Relaxed crystal structures

Zn2AsP (Pca21), relaxed in HSE06:
{"group": "Pca2_1", "cell": {"a": 7.165, "b": 5.546, "c": 7.46}, "sites": [["Zn", "4a", 0.1255, 0.2259, 0.865], ["Zn", "4a", 0.8858, 0.2978, 0.1361], ["As", "4a", 0.0726, 0.8837, 0.0984], ["P", "4a", 0.9334, 0.6149, 0.903]]}

Cd2AsP (Pca21), relaxed in HSE06:
{"group": "Pca2_1", "cell": {"a": 7.732, "b": 5.914, "c": 7.968}, "sites": [["Cd", "4a", 0.1379, 0.213, 0.862], ["Cd", "4a", 0.8741, 0.3031, 0.1388], ["As", "4a", 0.0641, 0.878, 0.0931], ["P", "4a", 0.9408, 0.6195, 0.9077]]}

Cd2AsP (P21/c), relaxed in HSE06:
{"group": "P2_1/c", "cell": {"a": 5.927, "b": 7.727, "c": 7.959, "beta": 90.64}, "sites": [["Cd", "4e", 0.4549, 0.1383, 0.8558], ["Cd", "4e", 0.0516, 0.8723, 0.3663], ["As", "4e", 0.1371, 0.0664, 0.095], ["P", "4e", 0.3792, 0.9429, 0.5894]]}

Zn2AsP (Pca21), relaxed in r2SCAN:
{"group": "Pca2_1", "cell": {"a": 7.102, "b": 5.544, "c": 7.425}, "sites": [["Zn", "4a", 0.1228, 0.2293, 0.865], ["Zn", "4a", 0.8894, 0.296, 0.1342], ["As", "4a", 0.0742, 0.8839, 0.0985], ["P", "4a", 0.9326, 0.6154, 0.9022]]}

Ba2AuP (Fm-3m), relaxed in HSE06:
{"group": "Fm-3m", "cell": {"a": 7.885}, "sites": [["Ba", "8c", 0.25, 0.25, 0.25], ["Au", "4a", 0, 0, 0], ["P", "4b", 0.5, 0.5, 0.5]]}

Sr2AuP (Fm-3m), relaxed in HSE06:
{"group": "Fm-3m", "cell": {"a": 7.529}, "sites": [["Sr", "8c", 0.25, 0.25, 0.25], ["Au", "4a", 0, 0, 0], ["P", "4b", 0.5, 0.5, 0.5]]}

Ra2AuP (Fm-3m), relaxed in HSE06:
{"group": "Fm-3m", "cell": {"a": 8.086}, "sites": [["Ra", "8c", 0.25, 0.25, 0.25], ["Au", "4a", 0, 0, 0], ["P", "4b", 0.5, 0.5, 0.5]]}

Ra2AuP (Fm-3m), relaxed in r2SCAN:
{"group": "Fm-3m", "cell": {"a": 8.095}, "sites": [["Ra", "8c", 0.25, 0.25, 0.25], ["Au", "4a", 0, 0, 0], ["P", "4b", 0.5, 0.5, 0.5]]}

Ba2AuP (Fm-3m), relaxed in r2SCAN:
{"group": "Fm-3m", "cell": {"a": 7.88}, "sites": [["Ba", "8c", 0.25, 0.25, 0.25], ["Au", "4a", 0, 0, 0], ["P", "4b", 0.5, 0.5, 0.5]]}

Ca2AuP (P21/m), relaxed in HSE06:
{"group": "P2_1/m", "cell": {"a": 5.889, "b": 4.385, "c": 7.847, "beta": 110.04}, "sites": [["Ca", "2e", 0.2162, 0.25, 0.4308], ["Ca", "2e", 0.2298, 0.25, 0.9315], ["Au", "2e", 0.671, 0.25, 0.7883], ["P", "2e", 0.6711, 0.25, 0.2935]]}

Ba2AgP (Fm-3m), relaxed in HSE06:
{"group": "Fm-3m", "cell": {"a": 7.946}, "sites": [["Ba", "8c", 0.25, 0.25, 0.25], ["Ag", "4a", 0, 0, 0], ["P", "4b", 0.5, 0.5, 0.5]]}

K2AsP (P212121), relaxed in HSE06:
{"group": "P2_12_12_1", "cell": {"a": 6.656, "b": 6.256, "c": 11.489}, "sites": [["K", "4a", 0.3987, 0.9155, 0.036], ["K", "4a", 0.1327, 0.6495, 0.3317], ["P", "4a", 0.3243, 0.1555, 0.2815], ["As", "4a", 0.4335, 0.4155, 0.1437]]}

Sn2AsP (R3m), relaxed in HSE06:
{"group": "R3m", "cell": {"a": 3.981, "c": 25.901}, "sites": [["Sn", "3a", 0, 0, 0], ["Sn", "3a", 0, 0, 0.1098], ["As", "3a", 0, 0, 0.8244], ["P", "3a", 0, 0, 0.6238]]}

Na2AuP (C2/c), relaxed in HSE06:
{"group": "C2/c", "cell": {"a": 9.083, "b": 6.037, "c": 7.334, "beta": 107.38}, "sites": [["Na", "8f", 0.191, 0.4516, 0.1165], ["Au", "4a", 0, 0, 0], ["P", "4e", 0, 0.7514, 0.25]]}

Na2AuP (P63/mmc), relaxed in HSE06:
{"group": "P6_3/mmc", "cell": {"a": 4.479, "c": 9.172}, "sites": [["Na", "4f", "1/3", "2/3", 0.5829], ["Au", "2b", 0, 0, 0.25], ["P", "2c", "1/3", "2/3", 0.25]]}
